Relaxed point defects in ZnO2H2 (P212121)

Each is one defect in a periodic cell, named by the atoms that it adds and removes. Nearby atoms may have rearranged, and its site needn't be the most stable one. Unless it was free, the lattice is the bulk crystal's, which may come from another functional.

In in place of one Zn atom (H32InO32Zn15, charge +1), loosely relaxed in r2SCAN:
80
Lattice="0 5.0735 -8.5439 0 5.0735 8.5439 9.6562 5.0735 0" pbc="T T T"
O 0.554 5.689 -7.837
H 9.481 10.863 -7.17
O 6.378 8.554 -6.647
O 3.277 6.02 -6.171
H 3.655 6.719 -5.58
H 5.047 8.298 -5.632
Zn 7.579 9.403 -5.342
O 4.317 8.193 -4.962
O 9.1 8.2 -4.961
O 1.851 4.484 -3.571
O 6.697 9.568 -3.591
Zn 0.322 3.272 -3.222
In 0.394 8.319 -3.222
Zn 5.202 8.343 -3.217
H 1.241 5.787 -2.956
H 6.017 5.97 -2.981
H 6.049 11.037 -2.956
H 2.586 4.342 -2.911
H 2.729 9.444 -2.907
H 7.418 9.441 -2.921
O 0.849 6.522 -2.366
O 5.682 6.668 -2.369
O 3.944 4.129 -1.925
O 3.95 9.216 -1.936
O 8.776 9.168 -1.905
H 7.042 6.882 -1.368
H 7.076 11.971 -1.374
H 3.604 3.428 -1.313
H 2.254 6.833 -1.341
H 3.611 8.503 -1.334
H 8.4 8.452 -1.327
H 8.415 13.535 -1.255
Zn 4.485 5.798 -1.057
Zn 4.477 10.888 -1.066
Zn 9.298 5.868 -1.009
Zn 9.272 10.797 -0.988
O 2.959 1.951 -0.667
O 2.964 7.024 -0.687
O 7.76 7.012 -0.693
O 7.812 12.104 -0.714
O 0.562 5.664 0.707
O 5.367 5.652 0.68
O 5.383 10.746 0.67
Zn 6.855 6.867 1.05
Zn 6.886 11.972 1.031
Zn 2.076 1.812 1.07
Zn 2.063 6.902 1.059
H 1.208 4.2 1.339
H 6.013 4.193 1.31
H 4.642 5.789 1.345
H 1.194 9.271 1.323
H 5.995 9.251 1.281
H 4.665 10.863 1.344
H 9.497 10.87 1.379
O 1.543 3.484 1.942
O 1.545 8.559 1.915
O 6.348 8.552 1.889
O 3.284 6.042 2.348
O 8.084 6.004 2.339
O 8.1 11.109 2.333
H 0.189 3.301 2.823
H 8.425 6.711 2.926
H 0.169 8.323 2.915
H 4.978 8.32 2.916
H 8.447 11.817 2.936
H 3.639 6.745 2.952
Zn 2.859 4.347 3.151
Zn 2.762 9.415 3.218
Zn 7.51 9.465 3.167
O 9.1 8.266 3.498
O 4.26 8.202 3.59
O 6.681 9.534 4.932
O 1.985 4.489 4.951
Zn 5.151 8.327 5.33
H 1.259 6.004 5.601
H 7.372 9.456 5.626
O 0.836 6.668 6.188
O 5.703 6.672 6.19
O 8.798 9.198 6.716
H 2.234 6.92 7.212
